Relaxed surfaces of Cu3Ag (Pm-3m)

Miller indices refer to the conventional cell with roughly a = 3.8 Å. A slab's termination, or an adsorbate's site, needn't be the most stable one. Unless it was free, the lattice is the bulk crystal's, which may come from another functional.

A (111) slab with CO2H added as an adsorbate (Ag4CCu12HO2), relaxed in RPBE with the first 8 atoms held:
20
Lattice="5.408 0 0 2.704 4.6835 0 0 0 21.0234" pbc="T T F"
Ag 0 0 5.833
Cu 2.704 0.049 6.066
Cu 1.395 2.317 6.066
Cu 4.013 2.317 6.066
Cu 1.321 0.762 8.161
Cu 4.087 0.762 8.161
Ag 5.408 3.122 8.212
Cu 2.704 3.159 8.161
Cu 5.424 1.529 10.342
Ag 2.7 1.556 10.324
Cu 4.032 3.937 10.341
Cu 6.742 3.898 10.41
Cu 4.169 2.409 12.358
Cu 6.749 2.394 12.526
Ag 0.02 0.014 12.587
Cu 5.443 4.666 12.606
C 2.401 0.689 14.432
O 1.808 1.792 14.554
H 5.897 3.933 15.396
O 2.748 0.095 15.596

A (111) slab with CO2H added as an adsorbate (Ag4CCu12HO2), relaxed in RPBE with the first 8 atoms held:
20
Lattice="5.408 0 0 2.704 4.6835 0 0 0 21.0234" pbc="T T F"
Ag 0 0 5.833
Cu 2.704 0.049 6.066
Cu 1.395 2.317 6.066
Cu 4.013 2.317 6.066
Cu 1.321 0.762 8.161
Cu 4.087 0.762 8.161
Ag 5.408 3.122 8.212
Cu 2.704 3.159 8.161
Ag 2.694 1.545 10.319
Cu 5.404 1.513 10.337
Cu 4.039 3.926 10.364
Cu 6.776 3.939 10.373
Cu 4.104 2.373 12.388
Cu 6.691 2.407 12.389
Ag 5.402 0.011 12.628
Cu 2.73 0.015 12.669
C 2.237 0.09 14.607
O 1.024 0.082 14.889
H 4.014 0.136 15.336
O 3.091 0.137 15.654
